Relaxed structures: Si0.9375Ge0.0625/Si0.59375Ge0.40625 on Si0.625Ge0.375(001)

Each layer is strained to the substrate's lattice, and an alloy is one quasirandom cell.

A superlattice of the two layers (Ge20Si76), relaxed in r2SCAN:
96
Lattice="7.798 0 0 0 7.798 0 0 0 32.7089" pbc="T T T"
Si 3.897 0.018 0.687
Si 3.9 3.883 0.681
Si 7.796 3.901 0.659
Si 0.001 7.797 0.656
Si 5.854 0.004 2.014
Si 1.946 3.902 2.008
Si 5.852 3.896 2.016
Si 1.944 7.796 2.017
Si 5.852 1.95 3.363
Si 1.946 1.956 3.352
Si 1.948 5.843 3.357
Si 5.85 5.849 3.358
Si 0.005 1.954 4.7
Si 3.894 1.953 4.701
Si 0.003 5.844 4.704
Si 3.896 5.845 4.702
Si 0.024 0.005 6.031
Si 3.875 0 6.036
Si 0 3.895 6.052
Si 3.899 3.899 6.058
Si 1.946 0.004 7.399
Ge 5.852 0.004 7.402
Si 1.945 3.896 7.401
Si 5.853 3.895 7.403
Si 1.925 5.848 8.734
Si 1.948 1.95 8.755
Si 5.85 1.974 8.777
Si 5.873 5.824 8.757
Si 0.004 1.952 10.111
Si 3.895 1.954 10.11
Si 0.005 5.845 10.112
Ge 3.894 5.844 10.11
Si 0 0.002 11.458
Si 3.899 0.025 11.471
Si 0.006 3.897 11.46
Si 3.893 3.874 11.48
Si 1.951 0.006 12.809
Si 5.847 0.004 12.809
Si 1.946 3.893 12.815
Si 5.852 3.895 12.805
Si 1.953 5.849 14.147
Si 5.845 5.846 14.149
Si 1.95 1.949 14.164
Si 5.849 1.952 14.157
Si 7.795 1.948 15.489
Si 3.903 1.969 15.508
Si 0.003 5.85 15.478
Si 3.897 5.828 15.498
Ge 0.002 3.901 16.87
Si 3.898 3.903 16.866
Ge 3.901 7.793 16.886
Ge 7.797 7.796 16.878
Si 1.976 3.897 18.241
Si 5.822 3.921 18.231
Si 1.946 0.002 18.274
Si 5.853 7.776 18.274
Si 1.955 1.958 19.603
Ge 5.843 1.964 19.626
Si 1.936 5.839 19.583
Si 5.863 5.833 19.606
Si 0.013 5.812 20.943
Si 0.036 1.982 20.974
Si 3.862 1.955 20.993
Ge 3.887 5.843 20.983
Si 3.882 0.027 22.337
Si 0.04 3.906 22.336
Ge 0.016 7.788 22.312
Si 3.861 3.872 22.358
Ge 5.821 0.004 23.715
Si 1.947 3.898 23.74
Ge 5.852 3.894 23.686
Ge 1.976 0 23.77
Si 1.93 1.983 25.127
Ge 5.871 1.959 25.149
Si 1.982 5.814 25.12
Ge 5.812 5.838 25.141
Si 0.033 1.956 26.509
Ge 3.867 1.986 26.54
Ge 0.035 5.844 26.5
Si 3.862 5.812 26.533
Ge 0.02 0.028 27.916
Ge 0.013 3.873 27.927
Si 3.885 3.928 27.943
Ge 3.88 7.767 27.924
Si 1.946 0.004 29.336
Si 1.968 3.898 29.321
Si 5.829 3.921 29.278
Si 5.852 7.778 29.282
Si 5.876 5.849 30.633
Si 1.958 1.953 30.677
Ge 5.838 1.95 30.656
Si 1.922 5.847 30.654
Si 3.878 1.948 32.047
Si 0.019 1.953 32.027
Si 7.794 5.846 32.015
Ge 3.904 5.852 32.011
